Relaxed surfaces of AgAl2SbSe2 (I-4m2)

Miller indices refer to the conventional cell with roughly a = 4.2 Å, c = 17.9 Å. A slab's termination, or an adsorbate's site, needn't be the most stable one. Unless it was free, the lattice is the bulk crystal's, which may come from another functional.

A (001) slab (4 Ag, 8 Al, 4 Sb and 8 Se atoms), relaxed in r2SCAN+rVV10:
24
Lattice="5.8349 0 0 0 5.8349 0 0 0 32.7336" pbc="T T F"
Ag 0 0 8.507
Se 1.705 1.705 8.799
Se 4.13 4.13 8.799
Al 2.917 0 10.165
Al 0 2.917 10.165
Sb 4.406 1.429 11.782
Sb 1.429 4.406 11.782
Al 2.917 2.917 13.341
Al 0 0 13.419
Se 1.473 1.473 14.716
Se 4.362 4.362 14.716
Ag 2.917 0 16.367
Ag 0 2.917 16.367
Se 4.391 1.444 18.018
Se 1.444 4.391 18.018
Al 2.917 2.917 19.314
Al 0 0 19.393
Sb 1.488 1.488 20.951
Sb 4.347 4.347 20.951
Al 2.917 0 22.569
Al 0 2.917 22.569
Se 4.623 1.212 23.935
Se 1.212 4.623 23.935
Ag 2.917 2.917 24.227

A (001) slab (2 Ag, 4 Al, 2 Sb and 4 Se atoms), relaxed in r2SCAN+rVV10 with the first 6 atoms held:
12
Lattice="4.1259 0 0 0 4.1259 0 0 0 31.083" pbc="T T F"
Al 0 0 11.729
Se 0 2.063 13.066
Ag 2.063 2.063 14.716
Se 2.063 0 16.367
Al 0 0 17.703
Sb 0 2.063 19.3
Se 0 2.063 7.174
Al 2.063 2.063 8.429
Sb 2.063 0 10.136
Al 2.063 2.063 20.892
Se 2.063 0 22.284
Ag 0 0 23.815
